Relaxed surfaces of HfW7 (Im-3m)

Miller indices refer to the conventional cell with roughly a = 6.4 Å. A slab's termination, or an adsorbate's site, needn't be the most stable one. Unless it was free, the lattice is the bulk crystal's, which may come from another functional.

A (110) slab (3 Hf and 21 W atoms), relaxed in r2SCAN with the first 8 atoms held:
24
Lattice="5.5349 0 0 -1.845 5.2184 0 0 0 26.2982" pbc="T T F"
W 0.922 1.305 12.019
W 3.69 1.305 12.019
W 0 3.914 12.019
W 2.767 3.914 12.019
Hf 0 0 14.279
W 2.767 0 14.279
W -0.922 2.609 14.279
W 1.845 2.609 14.279
W 0.895 1.266 7.525
W 2.795 3.953 7.525
W 3.681 1.311 7.589
W 0.009 3.907 7.589
W 0 0 9.739
W 2.767 0 9.746
W -0.922 2.609 9.746
Hf 1.845 2.609 9.755
W 3.667 1.32 16.546
W 0.022 3.898 16.546
W 0.927 1.311 16.558
W 2.763 3.907 16.558
W 0 0 18.683
W 2.767 0 18.681
W -0.922 2.609 18.681
Hf 1.845 2.609 18.955

A (211) slab (4 Hf and 28 W atoms), relaxed in r2SCAN with the first 16 atoms held:
32
Lattice="5.5349 0 0 0 9.0385 0 0 0 24.1322" pbc="T T F"
W 1.845 2.26 10.109
W 4.612 2.26 10.109
W 1.845 6.779 10.109
W 4.612 6.779 10.109
W 0 0 11.414
W 2.767 0 11.414
Hf 0 4.519 11.414
W 2.767 4.519 11.414
W 0.922 2.26 12.718
W 3.69 2.26 12.718
W 0.922 6.779 12.718
W 3.69 6.779 12.718
Hf 1.845 0 14.023
W 4.612 0 14.023
W 1.845 4.519 14.023
W 4.612 4.519 14.023
W 5.426 2.297 7.708
W 2.614 2.403 7.685
W 2.614 6.635 7.685
W 5.426 6.741 7.708
Hf 3.676 0 8.687
W 0.92 0 8.809
W 0.866 4.519 8.76
W 3.645 4.519 8.848
W 0.014 2.264 15.31
W 2.798 2.251 15.339
W 0.014 6.775 15.31
W 2.798 6.787 15.339
W 3.817 0 16.437
W 1.032 4.519 16.4
W 0.916 0 16.511
Hf 3.84 4.519 16.68

A (321) slab (6 Hf and 42 W atoms), relaxed in r2SCAN with the first 16 atoms held:
48
Lattice="5.5349 0 0 -1.845 13.8066 0 0 0 24.3947" pbc="T T F"
W 1.845 5.424 10.916
W 4.612 5.424 10.916
W 0.922 12.327 10.916
W 3.69 12.327 10.916
Hf 0 2.959 11.77
W 2.767 2.959 11.77
W -0.922 9.862 11.77
W 1.845 9.862 11.77
W 0.922 0.493 12.624
W 3.69 0.493 12.624
W 0 7.396 12.624
W 2.767 7.396 12.624
W 0.922 4.931 13.478
W 3.69 4.931 13.478
Hf 0 11.834 13.478
W 2.767 11.834 13.478
W -0.913 8.338 7.649
W -0.087 1.427 7.722
W 2.677 1.546 7.725
W 1.727 8.324 7.727
Hf 1.784 12.737 8.205
W 2.651 5.868 8.435
W -0.087 5.919 8.463
W -0.974 12.82 8.486
W 0.932 3.47 9.139
W 3.705 3.473 9.212
W 2.757 10.338 9.216
W -0.013 10.357 9.217
W 4.605 0.972 10.046
W 1.864 0.972 10.067
W 0.916 7.884 10.081
Hf 3.684 7.892 10.079
W 1.884 2.443 14.328
W 4.622 2.442 14.321
W 0.926 9.366 14.332
W 3.691 9.366 14.315
W 5.519 0.005 15.176
W 4.591 6.905 15.207
W 0.92 13.788 15.214
Hf 1.827 6.873 15.32
W 0.02 4.396 15.906
W 2.841 4.364 15.947
W 1.931 11.387 15.928
W -0.843 11.375 16.017
W 1.011 1.994 16.647
W 0.079 9.006 16.68
W 2.886 9.106 16.711
Hf 3.815 1.941 16.936

A (310) slab (6 Hf and 42 W atoms), relaxed in r2SCAN with the first 16 atoms held:
48
Lattice="6.3912 0 0 -3.1956 10.1054 0 0 0 26.1159" pbc="T T F"
W 0 0 11.542
Hf 3.196 0 11.542
W -1.598 5.053 11.542
W 1.598 5.053 11.542
W 0 3.032 12.553
W 3.196 3.032 12.553
W -1.598 8.084 12.553
W 1.598 8.084 12.553
W 1.598 1.011 13.563
W 4.793 1.011 13.563
W 0 6.063 13.563
Hf 3.196 6.063 13.563
W 1.598 4.042 14.574
W 4.793 4.042 14.574
W 0 9.095 14.574
W 3.196 9.095 14.574
Hf 3.196 8.17 7.438
W 1.702 2.864 7.678
W 4.69 2.864 7.678
W 0 7.933 7.761
W 0 1.064 8.535
W -1.636 6.128 8.528
W 1.636 6.128 8.528
W 3.196 1.018 8.551
W 3.196 4.037 9.492
Hf 0 4.071 9.47
W -1.617 9.098 9.494
W 1.617 9.098 9.494
W 1.592 2.027 10.549
W 4.8 2.027 10.549
W 3.196 7.087 10.51
W 0 7.053 10.568
W 3.196 2.03 15.549
Hf 0 2.023 15.57
W -1.577 7.103 15.61
W 1.577 7.103 15.61
W 3.196 5.017 16.532
W 1.601 0 16.641
W 4.791 0 16.641
W 0 5.062 16.606
W 3.196 7.993 17.534
W 1.591 3.033 17.644
W 4.8 3.033 17.644
Hf 0 8.074 17.853
W 0 1.056 18.398
W 3.196 1.19 18.392
W -1.789 5.919 18.414
W 1.789 5.919 18.414
